Computed properties of La2Zn2Al4SiGe (Amm2)

This crystal was modelled from LaZnAl2Si (I4mm; itself a constructed crystal) by replacing 50% of the Si by Ge in an ordered pattern.

Method
r2SCAN: meta-GGA DFT (our DFT code), gave the structure
PBEsol: plane-wave DFT (our DFT code), relaxed for itself
PET-OMAD-S: machine-learned potential, relaxed for itself

Computing times, on virtual CPUs of a shared AMD EPYC server
Method | k-points | One run
r2SCAN (our DFT code) | 6×6×6 | 1.8 min on 1 CPU
PBEsol (our DFT code) | 6×6×6 | 65 s on 1 CPU
r2SCAN+SOC (our DFT code) | 6×6×6 | 2.1 min on 2 CPUs
HISS (our DFT code) | 6×6×6 | 1.8 min on 6 CPUs
HSE06 (our DFT code) | 6×6×6 | 1.7 min on 6 CPUs
PET-OMAD-S | n/a | under 1 s on 1 CPU
One run is the wall time to compute the 10-atom cell from scratch, at fixed geometry with those k-points, plus any analysis of its bands, orbitals and charges, which differs between methods.

The density of states is a broadened average over interpolated bands, and can be 20% or more from the value at the Fermi level itself.

Properties
Property | Method and value
Formation energy (eV/atom) | r2SCAN gives −0.493, PBEsol gives −0.477, PET-OMAD-S gives −0.429
Volume per atom (Å³) | r2SCAN gives 19.65, PBEsol gives 19.20, PET-OMAD-S gives 19.04
Bulk modulus (GPa) | PBEsol gives 85, PET-OMAD-S gives 76
Density of states within 0.4 eV of E_F (states/eV per atom) | r2SCAN gives 0.43, PBEsol gives 0.45
Shear modulus (GPa) | PBEsol gives 41, PET-OMAD-S gives 28

It has no band gap in r2SCAN. It has none in HISS or HSE06 either. VdW-DF2 in the program VASP disagrees on the volume per atom, giving 21.45 Å³.

Stability
At 0 K, r2SCAN finds no imaginary vibration at the zone centre.

Structure
The crystal is orthorhombic (Amm2). Its primitive cell in extended XYZ format, in Å:
10
Lattice="4.2533 4.2533 0 4.2524 -4.2524 0 -2.1267 -2.1267 -5.432" pbc="T T T"
Al 6.333 0.006 -2.751
Al 2.173 -0.005 -2.751
Al 4.248 -2.08 -2.751
Al 4.258 2.081 -2.751
Ge 0 0 -4.308
Si 4.253 0 -4.324
Zn 2.126 -2.126 -1.344
Zn 2.127 2.127 -1.387
La 0 0 -0.038
La 4.253 0 -0.028